Relaxed structures: amorphous Co60P20Zr15Si5

A learned potential made each cell by melting and quenching, and DFT then relaxed it at 0 K.

A cell of the glass, with its volume free (60 Co, 20 P, 5 Si and 15 Zr atoms), relaxed in r2SCAN:
100
Lattice="10.7725 0 0 0 10.7725 0 0 0 10.7725" pbc="T T T"
Co 8.617 7.512 0.242
Si 1.665 1.987 0.391
Co 6.762 5.925 0.383
Co 2.7 7.124 0.363
Co 1.406 4.193 0.491
Co 8.039 2.652 0.718
P 4.949 7.301 0.775
Co 3.233 0.468 1.021
Zr 0.095 6.3 1.149
Co 9.495 9.596 1.056
P 5.308 10.51 1.391
Co 7.553 0.376 1.493
Zr 3.856 5.09 1.602
Co 1.105 8.793 1.673
Zr 5.328 2.254 1.789
Co 10.03 1.245 1.894
Co 9.759 3.903 1.939
P 7.185 4.247 1.94
Zr 7.054 8.535 1.972
Co 8.387 6.063 2.173
Co 2.655 2.756 2.252
Co 1.604 0.484 2.694
Co 5.731 6.518 2.783
P 1.985 7.031 2.799
Co 9.673 7.932 2.822
Zr 3.846 8.87 2.926
P 0.465 2.7 2.99
P 10.559 10.038 3.002
Co 1.303 4.827 3.162
Co 6.099 10.758 3.359
Co 3.796 0.934 3.612
Zr 8.243 2.043 3.641
Co 5.804 3.881 3.626
Co 8.517 10.026 3.676
P 10.037 5.79 3.807
P 3.484 4 4.019
Co 8.284 4.533 4.056
Co 3.503 6.246 4.087
Co 1.21 8.814 4.084
Co 10.637 1.016 4.392
Co 7.784 7.378 4.401
P 5.665 1.809 4.509
Co 1.901 2.557 4.585
P 6.501 5.629 4.607
P 6.709 9.249 4.812
Si 2.151 0.087 4.962
Co 5.388 7.527 5.147
Co 10.024 7.891 5.142
Co 10.368 3.552 5.267
Co 4.724 10.201 5.342
Co 3.177 8.397 5.495
Co 7.088 0.488 5.551
Co 4.777 4.797 5.696
Zr 1.2 6.084 5.666
Co 9.23 5.699 5.99
Zr 9.654 10.212 6.189
Zr 3.791 2.325 6.348
Zr 7.095 3.291 6.364
P 3.779 6.536 6.393
Si 1.147 8.746 6.41
Co 9.23 1.872 6.505
P 1.468 3.536 6.603
Co 6.925 5.982 6.637
Co 1.128 1.325 6.68
P 8.438 7.75 6.673
Co 3.04 10.212 6.953
Co 6.984 9.318 7.36
Co 5.381 0.607 7.487
P 7.661 0.702 7.604
Co 2.854 4.972 7.573
Co 10.442 7.474 7.617
Co 5.378 7.183 7.879
Zr 10.026 4.156 7.953
Co 5.147 4.44 8.006
Co 0.704 9.956 8.238
Si 4.841 9.4 8.402
Zr 2.607 7.703 8.492
Si 10.689 1.321 8.581
Co 7.902 6.874 8.624
P 4.92 2.396 8.744
Co 7.27 4.66 8.66
Co 1.627 3.133 8.815
Zr 2.823 0.639 9.046
Co 8.412 2.259 9.013
Zr 8.987 9.39 9.176
Co 0.925 5.679 9.262
P 9.842 6.622 9.479
P 2.839 4.96 9.787
Co 4.785 5.891 9.788
Zr 6.385 0.529 9.915
Co 6.383 8.083 9.873
Co 0.415 8.261 10.1
Co 6.183 3.461 10.316
Co 10.391 2.639 10.5
Co 3.703 2.977 10.533
Co 8.873 4.768 10.453
Co 0.528 0.043 10.736
P 9.061 0.832 10.722
Co 4.357 9.241 10.691
P 2.217 9.354 10.693

A cell of the glass, with its volume free (60 Co, 20 P, 5 Si and 15 Zr atoms), relaxed in r2SCAN:
100
Lattice="10.7889 0 0 0 10.7889 0 0 0 10.7889" pbc="T T T"
Co 4.378 1.267 0.021
Si 6.677 0.636 0.111
Co 1.937 1.967 0.501
Si 5.832 5.449 0.453
Co 2.586 8.402 0.553
P 9.603 4.929 0.756
Co 4.457 9.687 0.769
Co 6.241 2.794 0.899
Co 0.745 3.99 0.935
Co 9.381 8.541 0.88
P 2.989 4.393 1.016
Co 6.968 7.343 1.358
Co 4.451 7.245 1.458
Co 7.318 9.766 1.571
P 3.079 0.525 1.665
Co 8.302 1.168 1.843
Co 7.667 4.892 1.775
Zr 0.028 0.176 1.927
Co 4 2.703 1.947
Co 2.325 6.29 1.915
Co 0.631 8.181 1.981
Si 8.903 7.041 2.401
Co 10.707 5.682 2.545
P 5.589 8.812 2.466
P 7.304 2.961 2.71
Co 4.697 5.075 2.659
Zr 5.645 0.682 2.816
Zr 9.963 3.129 2.985
Zr 2.825 9.111 3.186
Si 6.717 6.062 3.428
Zr 2.208 3.938 3.501
P 8.436 10.421 3.472
Co 9.975 8.865 3.648
Co 3.254 1.139 3.794
Co 7.444 8.395 3.764
P 3.219 6.367 4.035
Co 5.317 3.042 4.099
Co 1.175 7.017 4.078
Co 5.016 7.555 4.093
P 1.153 1.602 4.262
Co 7.821 1.583 4.254
Co 9.059 6.283 4.432
P 0.001 5.104 4.847
Co 4.558 10.182 4.914
Zr 7.822 3.986 5.223
P 0.683 8.868 5.252
Zr 10.07 0.368 5.487
Co 6.911 6.691 5.487
Co 2.094 10.56 5.577
Co 0.211 3.116 5.664
Co 7.362 10.354 5.66
Si 6.067 1.446 5.755
Co 2.143 5.151 5.847
Zr 4.829 5.218 5.758
P 6.016 8.655 5.775
Zr 3.301 2.26 6.148
Zr 3.159 8.081 6.203
Co 0.462 6.931 6.279
Zr 8.849 8.051 6.34
Co 8.254 1.839 6.66
Co 9.541 5.222 6.887
Co 5.922 3.301 7.062
Co 5.208 10.418 7.114
P 7.226 5.602 7.261
Co 1.319 1.204 7.62
Co 1.313 3.84 7.626
Co 5.845 7.442 7.572
P 8.661 10.299 7.57
P 3.084 10.543 7.635
P 9.934 3.028 7.653
Co 3.582 4.223 7.933
Zr 0.683 9.331 7.954
Co 7.974 3.803 8.225
Co 1.867 6.252 8.204
P 4.032 6.462 8.181
P 10.352 6.812 8.247
Co 9.791 1.012 8.417
Co 4.871 1.7 8.385
Co 6.985 9.259 8.458
Co 7.177 1.037 8.595
Co 5.735 5.202 8.885
Co 2.798 2.204 9.071
Co 3.208 8.416 9.06
Co 9.287 8.547 9.118
Co 10.274 4.742 9.303
Co 5.063 10.214 9.419
Co 0.462 2.649 9.525
P 6.38 3.045 9.482
Zr 8.089 6.25 9.749
Co 2.054 4.361 9.765
Co 2.536 10.648 9.828
P 0.362 0.576 10.019
Co 5.514 7.71 10.013
Co 4.386 3.635 10.237
Co 3.594 6.131 10.364
P 7.498 8.718 10.475
Co 8.895 10.654 10.511
Zr 8.859 2.591 10.568
Zr 0.676 6.698 10.596
Co 0.516 9.301 10.636
